Relaxed point defects in Ga4ZrO8 (C2/m)

Each is one defect in a periodic cell, named by the atoms that it adds and removes. Nearby atoms may have rearranged, and its site needn't be the most stable one. Unless it was free, the lattice is the bulk crystal's, which may come from another functional.

One O vacancy (Ga32O63Zr8), relaxed in HSE06:
103
Lattice="5.2686 -6.2247 -8.0891 -5.2686 -6.2247 8.0891 -12.1462 0 -0.0388" pbc="T T T"
O -1.977 -6.225 -7.377
O -5.915 -6.225 -6.273
Ga 3.316 -7.776 -5.705
Ga -2.769 -6.225 -5.704
Ga 3.316 -4.674 -5.705
O -3.707 -7.791 -5.526
O 2.364 -6.225 -5.47
O -3.707 -4.658 -5.526
Ga -5.612 -7.794 -5.177
Ga -5.612 -4.656 -5.177
Ga 0.429 -6.225 -5.124
O -7.502 -7.728 -4.414
O -1.448 -6.225 -4.396
O -7.502 -4.721 -4.414
O -5.44 -9.32 -3.723
O 0.659 -7.764 -3.723
O -5.336 -6.225 -3.74
O 0.659 -4.685 -3.723
O -5.44 -3.129 -3.723
Ga -7.131 -6.225 -3.054
Ga -7.332 -9.315 -2.988
Ga -1.194 -7.784 -2.976
Ga -1.194 -4.665 -2.976
Ga -7.332 -3.135 -2.988
O -9.237 -9.23 -2.643
O -3.113 -7.797 -2.598
O -3.113 -4.652 -2.598
O -9.237 -3.219 -2.643
Ga -10.094 -7.541 -2.454
Ga -10.094 -4.908 -2.454
Ga -4.09 -9.339 -2.432
Ga -4.021 -6.225 -2.4
Ga -4.09 -3.11 -2.432
O -7.026 -10.877 -1.873
O -0.899 -9.347 -1.864
O -7.039 -7.726 -1.88
O -0.918 -6.225 -1.856
O -7.039 -4.724 -1.88
O -0.899 -3.102 -1.864
O -7.026 -1.572 -1.873
O -10.939 -10.888 -0.787
O -4.921 -9.329 -0.779
O -10.955 -7.761 -0.776
O -4.895 -6.225 -0.77
O -10.955 -4.688 -0.776
O -4.921 -3.12 -0.779
O -10.939 -1.561 -0.787
Zr -12.105 -9.327 -0.067
Zr -12.105 -3.122 -0.067
Zr -6.08 -10.892 -0.021
Zr -6.06 -7.778 -0.006
Zr -12.133 -6.225 -0.036
Zr -6.06 -4.672 -0.006
Zr -6.08 -1.557 -0.021
O -1.128 -10.898 0.734
O -7.24 -9.325 0.714
O -1.155 -7.794 0.728
O -7.235 -6.225 0.73
O -1.155 -4.656 0.728
O -7.24 -3.124 0.714
O -1.128 -1.552 0.734
O -5.15 -10.894 1.828
O -11.215 -9.332 1.822
O -5.141 -7.782 1.833
O -11.236 -6.225 1.84
O -5.141 -4.667 1.833
O -11.215 -3.117 1.822
O -5.15 -1.556 1.828
Ga -8.029 -9.324 2.387
Ga -1.963 -7.786 2.385
Ga -8.042 -6.225 2.395
Ga -1.963 -4.664 2.385
Ga -8.029 -3.125 2.387
O -2.908 -9.347 2.566
O -8.998 -7.778 2.585
O -2.912 -6.225 2.563
O -8.998 -4.671 2.585
O -2.908 -3.103 2.566
Ga -10.922 -7.781 2.949
Ga -10.922 -4.668 2.949
Ga -4.816 -9.348 2.97
Ga -4.816 -6.225 2.964
Ga -4.816 -3.101 2.97
O -6.698 -9.327 3.691
O -12.798 -7.798 3.678
O -6.698 -6.225 3.693
O -12.798 -4.651 3.678
O -6.698 -3.123 3.691
O -4.599 -7.789 4.363
O -10.713 -6.225 4.373
O -4.599 -4.66 4.363
Ga -6.48 -7.779 5.105
Ga -12.592 -6.225 5.101
Ga -6.48 -4.67 5.105
O -14.5 -6.225 5.446
O -8.406 -7.778 5.482
O -8.406 -4.671 5.482
Ga -15.405 -7.837 5.632
Ga -15.405 -4.612 5.632
Ga -9.362 -6.225 5.664
O -6.163 -6.225 6.224
O -10.187 -6.225 7.319
Zr -17.372 -6.225 8.034
